Relaxed structures: P-3m1 SrMg2Sb2(0001) on I4/mmm Ba4Sb2O(101)

8 cells of SrMg2Sb2(0001) on 3 of Ba4Sb2O(101), with [14-50] along [1-3-1]; the film is strained by +0.6% and −3.5% in the plane and +1.0% along its normal. The learned potential PET-MAD placed the film on the substrate, for up to three pairs of terminations. DFT then relaxed up to 6 Å on each side of the interface, with the rest of the substrate held and the rest of the film rigid, and the same atoms of each slab alone.

The interface (60 Ba, 48 Mg, 15 O, 78 Sb and 24 Sr atoms), relaxed in r2SCAN+rVV10:
225
Lattice="-7.8769 -9.4861 0 7.8769 -9.4861 0 0 0 60.48" pbc="T T F"
Ba -5.256 -8.617 6.709
Ba -0.005 -8.617 6.709
Ba 5.246 -8.617 6.709
Sb -2.628 -15.021 7.625
Sb 2.624 -15.021 7.625
Sb -0.002 -5.535 7.625
Ba -0.004 -12.741 7.742
Ba -2.629 -3.255 7.742
Ba 2.622 -3.255 7.742
Sb -2.633 -10.108 8.433
Sb 2.619 -10.108 8.433
Sb -0.007 -0.622 8.433
Ba -0.003 -16.327 9.734
Ba -2.629 -6.841 9.734
Ba 2.622 -6.841 9.734
O -0.003 -12.865 10.345
O -2.629 -3.379 10.345
O 2.623 -3.379 10.345
Ba -2.628 -13.136 10.457
Ba 2.623 -13.136 10.457
Ba -0.002 -3.65 10.457
Ba -5.253 -10.278 11.214
Ba -0.001 -10.278 11.214
Ba 5.25 -10.278 11.214
Sb -5.251 -6.809 12.266
Sb 0 -6.809 12.266
Sb 5.251 -6.809 12.266
Ba 0 -13.885 12.961
Ba -2.626 -4.399 12.961
Ba 2.626 -4.399 12.961
Sb -2.626 -11.475 13.655
Sb 2.626 -11.475 13.655
Sb 0 -1.989 13.655
Ba 0 -17.598 14.623
Ba -2.626 -8.112 14.623
Ba 2.626 -8.112 14.623
Ba -2.626 -14.612 15.484
O 0 -14.612 15.484
Ba 2.626 -14.612 15.484
O -2.626 -5.126 15.484
Ba 0 -5.126 15.484
O 2.626 -5.126 15.484
Ba -5.251 -11.625 16.344
Ba 0 -11.625 16.344
Ba 5.251 -11.625 16.344
Sb -5.251 -8.263 17.312
Sb 0 -8.263 17.312
Sb 5.251 -8.263 17.312
Ba 0 -15.338 18.007
Ba -2.626 -5.852 18.007
Ba 2.626 -5.852 18.007
Sb -2.626 -12.928 18.701
Sb 2.626 -12.928 18.701
Sb 0 -3.442 18.701
Ba -2.626 -9.566 19.669
Ba 2.626 -9.566 19.669
Ba 0 -0.08 19.669
O 0 -16.065 20.53
Ba -5.251 -6.579 20.53
O -2.626 -6.579 20.53
Ba 0 -6.579 20.53
O 2.626 -6.579 20.53
Ba 5.251 -6.579 20.53
Ba 0 -13.079 21.39
Ba -2.626 -3.592 21.39
Ba 2.626 -3.592 21.39
Sb -5.251 -9.716 22.358
Sb 0 -9.716 22.358
Sb 5.251 -9.716 22.358
Ba 0 -16.792 23.053
Ba -2.626 -7.306 23.053
Ba 2.626 -7.306 23.053
Sb -2.626 -14.382 23.747
Sb 2.626 -14.382 23.747
Sb 0 -4.896 23.747
Ba -2.626 -11.019 24.715
Ba 2.626 -11.019 24.715
Ba 0 -1.533 24.715
O 0 -17.519 25.576
Ba -5.251 -8.033 25.576
O -2.626 -8.033 25.576
Ba 0 -8.033 25.576
O 2.626 -8.033 25.576
Ba 5.251 -8.033 25.576
Ba 2.594 -4.991 26.277
Ba 0.093 -14.554 26.395
Ba -2.7 -5.091 26.38
Sb 5.242 -11.21 27.172
Sb 0.025 -11.11 27.348
Sb -5.251 -11.175 27.393
Ba -2.684 -8.71 28.141
Ba 0.138 -18.146 28.181
Ba 2.529 -8.375 28.189
Sb 2.653 -15.759 28.641
Sb -2.435 -15.926 28.826
Sb -0.223 -6.336 28.766
Ba -2.594 -12.57 29.284
Ba -0.022 -2.978 29.421
Ba 2.591 -12.247 29.467
Ba 5.196 -9.561 30.097
O 2.633 -9.686 30.382
O -2.521 -10.421 30.467
O -0.198 -0.703 30.452
Ba -0.065 -9.337 30.593
Ba -5.142 -9.251 30.787
Mg -1.17 -6.085 31.704
Mg -1.407 -15.933 31.851
Mg -2.226 -10.994 32.306
Mg 2.729 -9.182 32.292
Mg -0.664 -1.133 32.308
Mg 2.687 -13.849 32.606
Mg 2.7 -4.38 32.593
Sb -2.421 -3.71 32.622
Sb -2.517 -13.631 33.083
Sb 1.171 -11.472 33.107
Sb 1.304 -6.689 33.083
Sb 1.283 -16.171 33.242
Sb 5.348 -8.73 33.331
Sb -2.464 -8.439 33.298
Sb -6.204 -11.355 33.453
Mg -5.049 -8.845 34.091
Sr 4.02 -11.23 35.139
Sr 0.055 -13.723 35.244
Sr 0.122 -8.962 35.237
Sr 0.045 -4.21 35.173
Sr 3.976 -6.524 35.256
Sr -3.671 -6.163 35.259
Sr -0.093 -18.36 35.451
Sr -3.703 -11.503 35.466
Sb -1.2 -16.02 37.337
Sb 2.739 -13.649 37.337
Sb -1.2 -11.277 37.337
Sb -5.138 -8.906 37.337
Sb 2.739 -8.906 37.337
Sb -1.2 -6.534 37.337
Sb 2.739 -4.163 37.337
Sb -1.2 -1.791 37.337
Mg 1.455 -16.02 38.257
Mg -2.484 -13.649 38.257
Mg 1.455 -11.278 38.257
Mg -2.484 -8.906 38.257
Mg 5.393 -8.906 38.257
Mg 1.455 -6.535 38.257
Mg -2.484 -4.163 38.257
Mg 1.455 -1.791 38.257
Mg -1.231 -16.022 40.244
Mg 2.708 -13.651 40.244
Mg -1.231 -11.279 40.244
Mg -5.169 -8.908 40.244
Mg 2.708 -8.908 40.244
Mg -1.231 -6.536 40.244
Mg 2.708 -4.165 40.244
Mg -1.231 -1.793 40.244
Sb 1.425 -16.02 41.164
Sb -2.513 -13.649 41.164
Sb 1.425 -11.277 41.164
Sb -2.513 -8.906 41.164
Sb 5.364 -8.906 41.164
Sb 1.425 -6.535 41.164
Sb -2.513 -4.163 41.164
Sb 1.425 -1.791 41.164
Sr 0.113 -18.392 43.202
Sr 0.113 -13.649 43.202
Sr -3.826 -11.278 43.202
Sr 4.051 -11.278 43.202
Sr 0.113 -8.906 43.202
Sr -3.826 -6.535 43.202
Sr 4.051 -6.535 43.202
Sr 0.113 -4.163 43.202
Sb -1.2 -16.02 45.238
Sb 2.739 -13.649 45.238
Sb -1.2 -11.277 45.238
Sb -5.138 -8.906 45.238
Sb 2.739 -8.906 45.238
Sb -1.2 -6.534 45.238
Sb 2.739 -4.163 45.238
Sb -1.2 -1.791 45.238
Mg 1.455 -16.02 46.158
Mg -2.484 -13.649 46.158
Mg 1.455 -11.278 46.158
Mg -2.484 -8.906 46.158
Mg 5.393 -8.906 46.158
Mg 1.455 -6.535 46.158
Mg -2.484 -4.163 46.158
Mg 1.455 -1.791 46.158
Mg -1.231 -16.022 48.146
Mg 2.708 -13.651 48.146
Mg -1.231 -11.279 48.146
Mg -5.169 -8.908 48.146
Mg 2.708 -8.908 48.146
Mg -1.231 -6.536 48.146
Mg 2.708 -4.165 48.146
Mg -1.231 -1.793 48.146
Sb 1.425 -16.02 49.066
Sb -2.513 -13.649 49.066
Sb 1.425 -11.277 49.066
Sb -2.513 -8.906 49.066
Sb 5.364 -8.906 49.066
Sb 1.425 -6.535 49.066
Sb -2.513 -4.163 49.066
Sb 1.425 -1.791 49.066
Sr 0.133 -18.391 51.083
Sr 0.133 -13.648 51.083
Sr -3.805 -11.276 51.083
Sr 4.072 -11.276 51.083
Sr 0.133 -8.905 51.083
Sr -3.805 -6.533 51.083
Sr 4.072 -6.533 51.083
Sr 0.133 -4.162 51.083
Sb -1.184 -16.02 53.209
Sb 2.755 -13.649 53.209
Sb -1.184 -11.277 53.209
Sb -5.122 -8.906 53.209
Sb 2.755 -8.906 53.209
Sb -1.184 -6.534 53.209
Sb 2.755 -4.163 53.209
Sb -1.184 -1.791 53.209
Mg 1.476 -16.019 53.812
Mg -2.463 -13.647 53.812
Mg 1.476 -11.276 53.812
Mg -2.462 -8.904 53.812
Mg 5.414 -8.904 53.812
Mg 1.476 -6.533 53.812
Mg -2.462 -4.161 53.812
Mg 1.476 -1.79 53.812

The strained slab of P-3m1 SrMg2Sb2(0001) alone (48 Mg, 48 Sb and 24 Sr atoms), relaxed in r2SCAN+rVV10:
120
Lattice="-7.8769 -9.4861 0 7.8769 -9.4861 0 0 0 34.56" pbc="T T F"
Mg -1.263 -16.019 6.668
Mg 2.676 -13.648 6.67
Mg -1.261 -11.276 6.67
Mg -5.2 -8.904 6.669
Mg 2.676 -8.903 6.669
Mg -1.262 -6.533 6.669
Mg 2.677 -4.161 6.669
Mg -1.263 -1.789 6.67
Sb 1.401 -16.02 7.275
Sb -2.537 -13.649 7.275
Sb 1.401 -11.277 7.278
Sb -2.537 -8.907 7.275
Sb 5.339 -8.906 7.276
Sb 1.401 -6.534 7.275
Sb -2.537 -4.163 7.277
Sb 1.401 -1.79 7.276
Sr 0.088 -18.394 9.399
Sr 0.087 -13.652 9.399
Sr -3.851 -11.28 9.398
Sr 4.025 -11.278 9.398
Sr 0.087 -8.908 9.4
Sr -3.85 -6.536 9.398
Sr 4.026 -6.537 9.399
Sr 0.088 -4.166 9.399
Sb -1.204 -16.019 11.417
Sb 2.735 -13.648 11.417
Sb -1.204 -11.276 11.417
Sb -5.142 -8.905 11.417
Sb 2.735 -8.905 11.417
Sb -1.204 -6.533 11.417
Sb 2.735 -4.162 11.417
Sb -1.204 -1.79 11.417
Mg 1.451 -16.02 12.336
Mg -2.488 -13.648 12.336
Mg 1.451 -11.277 12.336
Mg -2.488 -8.905 12.336
Mg 5.389 -8.905 12.336
Mg 1.451 -6.534 12.336
Mg -2.488 -4.162 12.336
Mg 1.451 -1.79 12.336
Mg -1.235 -16.021 14.324
Mg 2.704 -13.65 14.324
Mg -1.235 -11.278 14.324
Mg -5.173 -8.907 14.324
Mg 2.704 -8.907 14.324
Mg -1.235 -6.535 14.324
Mg 2.704 -4.164 14.324
Mg -1.235 -1.792 14.324
Sb 1.421 -16.02 15.244
Sb -2.517 -13.648 15.244
Sb 1.421 -11.277 15.244
Sb -2.517 -8.905 15.244
Sb 5.36 -8.905 15.244
Sb 1.421 -6.534 15.244
Sb -2.517 -4.162 15.244
Sb 1.421 -1.79 15.244
Sr 0.109 -18.391 17.282
Sr 0.109 -13.648 17.282
Sr -3.83 -11.277 17.282
Sr 4.047 -11.277 17.282
Sr 0.109 -8.905 17.282
Sr -3.83 -6.534 17.282
Sr 4.047 -6.534 17.282
Sr 0.109 -4.162 17.282
Sb -1.204 -16.019 19.318
Sb 2.735 -13.648 19.318
Sb -1.204 -11.276 19.318
Sb -5.142 -8.905 19.318
Sb 2.735 -8.905 19.318
Sb -1.204 -6.533 19.318
Sb 2.735 -4.162 19.318
Sb -1.204 -1.79 19.318
Mg 1.451 -16.02 20.238
Mg -2.488 -13.648 20.238
Mg 1.451 -11.277 20.238
Mg -2.488 -8.905 20.238
Mg 5.389 -8.905 20.238
Mg 1.451 -6.534 20.238
Mg -2.488 -4.162 20.238
Mg 1.451 -1.79 20.238
Mg -1.235 -16.021 22.225
Mg 2.704 -13.65 22.225
Mg -1.235 -11.278 22.225
Mg -5.173 -8.907 22.225
Mg 2.704 -8.907 22.225
Mg -1.235 -6.535 22.225
Mg 2.704 -4.164 22.225
Mg -1.235 -1.792 22.225
Sb 1.421 -16.02 23.145
Sb -2.517 -13.648 23.145
Sb 1.421 -11.277 23.145
Sb -2.517 -8.905 23.145
Sb 5.36 -8.905 23.145
Sb 1.421 -6.534 23.145
Sb -2.517 -4.162 23.145
Sb 1.421 -1.79 23.145
Sr 0.129 -18.39 25.163
Sr 0.129 -13.647 25.163
Sr -3.809 -11.275 25.163
Sr 4.068 -11.275 25.163
Sr 0.129 -8.904 25.163
Sr -3.809 -6.532 25.163
Sr 4.068 -6.532 25.163
Sr 0.129 -4.161 25.163
Sb -1.188 -16.019 27.289
Sb 2.751 -13.648 27.289
Sb -1.188 -11.276 27.289
Sb -5.126 -8.905 27.289
Sb 2.751 -8.905 27.289
Sb -1.188 -6.533 27.289
Sb 2.751 -4.162 27.289
Sb -1.188 -1.79 27.289
Mg 1.472 -16.018 27.891
Mg -2.466 -13.646 27.891
Mg 1.472 -11.275 27.891
Mg -2.466 -8.903 27.891
Mg 5.41 -8.903 27.891
Mg 1.472 -6.532 27.891
Mg -2.466 -4.16 27.891
Mg 1.472 -1.789 27.891

The interface (60 Ba, 48 Mg, 15 O, 78 Sb and 24 Sr atoms), relaxed in r2SCAN+rVV10:
225
Lattice="-7.8769 -9.4861 0 7.8769 -9.4861 0 0 0 60.48" pbc="T T F"
Ba -2.631 -11.876 6.516
Ba 2.62 -11.876 6.516
Ba -0.005 -2.389 6.516
O -5.257 -11.181 6.757
O -0.006 -11.181 6.757
O 5.246 -11.181 6.757
Ba -5.257 -8.896 7.686
Ba -0.006 -8.896 7.686
Ba 5.245 -8.896 7.686
Sb -2.622 -14.859 8.413
Sb 2.629 -14.859 8.413
Sb 0.004 -5.372 8.413
Ba -5.251 -12.638 8.943
Ba 0.001 -12.638 8.943
Ba 5.252 -12.638 8.943
Sb -2.632 -10.058 9.686
Sb 2.62 -10.058 9.686
Sb -0.006 -0.572 9.686
Ba 0.002 -16.134 10.699
Ba -2.624 -6.648 10.699
Ba 2.627 -6.648 10.699
Ba -2.626 -13.158 11.54
O 0 -13.158 11.54
Ba 2.626 -13.158 11.54
O -2.626 -3.672 11.54
Ba 0 -3.672 11.54
O 2.626 -3.672 11.54
Ba -5.251 -10.171 12.4
Ba 0 -10.171 12.4
Ba 5.251 -10.171 12.4
Sb -5.251 -6.809 13.368
Sb 0 -6.809 13.368
Sb 5.251 -6.809 13.368
Ba 0 -13.885 14.063
Ba -2.626 -4.399 14.063
Ba 2.626 -4.399 14.063
Sb -2.626 -11.475 14.757
Sb 2.626 -11.475 14.757
Sb 0 -1.989 14.757
Ba 0 -17.598 15.725
Ba -2.626 -8.112 15.725
Ba 2.626 -8.112 15.725
Ba -2.626 -14.612 16.586
O 0 -14.612 16.586
Ba 2.626 -14.612 16.586
O -2.626 -5.126 16.586
Ba 0 -5.126 16.586
O 2.626 -5.126 16.586
Ba -5.251 -11.625 17.446
Ba 0 -11.625 17.446
Ba 5.251 -11.625 17.446
Sb -5.251 -8.263 18.415
Sb 0 -8.263 18.415
Sb 5.251 -8.263 18.415
Ba 0 -15.338 19.109
Ba -2.626 -5.852 19.109
Ba 2.626 -5.852 19.109
Sb -2.626 -12.928 19.803
Sb 2.626 -12.928 19.803
Sb 0 -3.442 19.803
Ba -2.626 -9.566 20.772
Ba 2.626 -9.566 20.772
Ba 0 -0.08 20.772
O 0 -16.065 21.632
Ba -5.251 -6.579 21.632
O -2.626 -6.579 21.632
Ba 0 -6.579 21.632
O 2.626 -6.579 21.632
Ba 5.251 -6.579 21.632
Ba 0 -13.079 22.492
Ba -2.626 -3.592 22.492
Ba 2.626 -3.592 22.492
Sb -5.251 -9.716 23.461
Sb 0 -9.716 23.461
Sb 5.251 -9.716 23.461
Ba 0 -16.792 24.155
Ba -2.626 -7.306 24.155
Ba 2.626 -7.306 24.155
Sb -2.626 -14.382 24.849
Sb 2.626 -14.382 24.849
Sb 0 -4.896 24.849
Ba 2.652 -11.011 25.834
Ba -2.629 -10.915 25.816
Ba -0.021 -1.567 25.813
Ba -5.245 -8.091 26.636
O -2.619 -8.252 26.703
Ba -0.026 -8.071 26.678
Ba 5.264 -8.027 26.768
O -0.006 -17.268 26.894
O 2.627 -7.9 26.857
Ba 0.048 -14.601 27.411
Ba 2.578 -5.11 27.385
Ba -2.619 -4.918 27.409
Sb -5.314 -11.119 28.329
Sb 0.066 -11.12 28.521
Sb 5.286 -11.067 28.465
Ba 2.516 -8.7 29.386
Ba -2.625 -8.545 29.407
Ba 0.116 -18.04 29.464
Sb -5.171 -6.269 29.534
Sb -0.065 -6.139 29.52
Sb -2.647 -15.775 29.904
Ba -2.679 -12.47 29.967
Ba 0.108 -2.878 30.438
Ba 2.745 -12.549 30.506
Mg -4.972 -7.164 32.223
Mg -0.837 -5.732 32.194
Mg 3.549 -6.749 32.268
Mg -1.055 -14.893 32.401
Mg -0.715 -10.006 32.653
Mg -4.931 -12.095 32.958
Mg 6.646 -9.918 32.992
Sb -6.326 -9.716 33.023
Sb 1.976 -9.65 33.125
Sb -2.193 -3.036 33.221
Sb -2.201 -12.315 33.35
Sb -2.334 -7.771 33.274
Sb 1.673 -5.001 33.388
Sb 1.588 -14.482 33.516
Mg 3.03 -12.139 33.746
Sb 5.666 -7.517 33.833
Sr 0.426 -7.496 35.359
Sr -3.469 -5.333 35.395
Sr 0.477 -16.937 35.489
Sr -3.574 -14.588 35.543
Sr -3.597 -9.854 35.466
Sr 0.312 -2.772 35.49
Sr 0.244 -12.25 35.599
Sr 4.295 -9.739 35.668
Sb -0.923 -14.598 37.539
Sb -4.862 -12.226 37.539
Sb 3.015 -12.226 37.539
Sb -0.923 -9.854 37.539
Sb 6.954 -9.854 37.539
Sb -4.862 -7.483 37.539
Sb 3.015 -7.483 37.539
Sb -0.923 -5.112 37.539
Mg 1.731 -14.598 38.459
Mg -2.207 -12.226 38.459
Mg -6.146 -9.855 38.459
Mg 1.731 -9.855 38.459
Mg -2.207 -7.483 38.459
Mg 5.67 -7.483 38.459
Mg 1.731 -5.112 38.459
Mg -2.207 -2.74 38.459
Mg -0.954 -14.6 40.447
Mg -4.893 -12.228 40.447
Mg 2.984 -12.228 40.447
Mg -0.954 -9.857 40.447
Mg 6.923 -9.857 40.447
Mg -4.893 -7.485 40.447
Mg 2.984 -7.485 40.447
Mg -0.954 -5.114 40.447
Sb 1.702 -14.598 41.367
Sb -2.236 -12.226 41.367
Sb -6.175 -9.855 41.367
Sb 1.702 -9.855 41.367
Sb -2.237 -7.483 41.367
Sb 5.64 -7.483 41.367
Sb 1.702 -5.112 41.367
Sb -2.236 -2.74 41.367
Sr 0.389 -16.97 43.405
Sr -3.549 -14.598 43.405
Sr 0.389 -12.227 43.405
Sr -3.549 -9.855 43.405
Sr 4.328 -9.855 43.405
Sr 0.389 -7.484 43.405
Sr -3.549 -5.112 43.405
Sr 0.389 -2.741 43.405
Sb -0.923 -14.598 45.441
Sb -4.862 -12.226 45.441
Sb 3.015 -12.226 45.441
Sb -0.923 -9.854 45.441
Sb 6.954 -9.854 45.441
Sb -4.862 -7.483 45.441
Sb 3.015 -7.483 45.441
Sb -0.923 -5.112 45.441
Mg 1.731 -14.598 46.361
Mg -2.207 -12.226 46.361
Mg -6.146 -9.855 46.361
Mg 1.731 -9.855 46.361
Mg -2.207 -7.483 46.361
Mg 5.67 -7.483 46.361
Mg 1.731 -5.112 46.361
Mg -2.207 -2.74 46.361
Mg -0.954 -14.6 48.348
Mg -4.893 -12.228 48.348
Mg 2.984 -12.228 48.348
Mg -0.954 -9.857 48.348
Mg 6.923 -9.857 48.348
Mg -4.893 -7.485 48.348
Mg 2.984 -7.485 48.348
Mg -0.954 -5.114 48.348
Sb 1.702 -14.598 49.268
Sb -2.236 -12.226 49.268
Sb -6.175 -9.855 49.268
Sb 1.702 -9.855 49.268
Sb -2.237 -7.483 49.268
Sb 5.64 -7.483 49.268
Sb 1.702 -5.112 49.268
Sb -2.236 -2.74 49.268
Sr 0.41 -16.968 51.286
Sr -3.529 -14.597 51.286
Sr 0.41 -12.225 51.286
Sr -3.529 -9.854 51.286
Sr 4.348 -9.854 51.286
Sr 0.41 -7.482 51.286
Sr -3.529 -5.111 51.286
Sr 0.41 -2.739 51.286
Sb -0.907 -14.598 53.412
Sb -4.846 -12.226 53.412
Sb 3.031 -12.226 53.412
Sb -0.907 -9.855 53.412
Sb 6.97 -9.855 53.412
Sb -4.846 -7.483 53.412
Sb 3.031 -7.483 53.412
Sb -0.907 -5.112 53.412
Mg 1.753 -14.596 54.014
Mg -2.186 -12.225 54.014
Mg -6.124 -9.853 54.014
Mg 1.752 -9.853 54.014
Mg -2.186 -7.482 54.014
Mg 5.691 -7.482 54.014
Mg 1.753 -5.11 54.014
Mg -2.186 -2.739 54.014
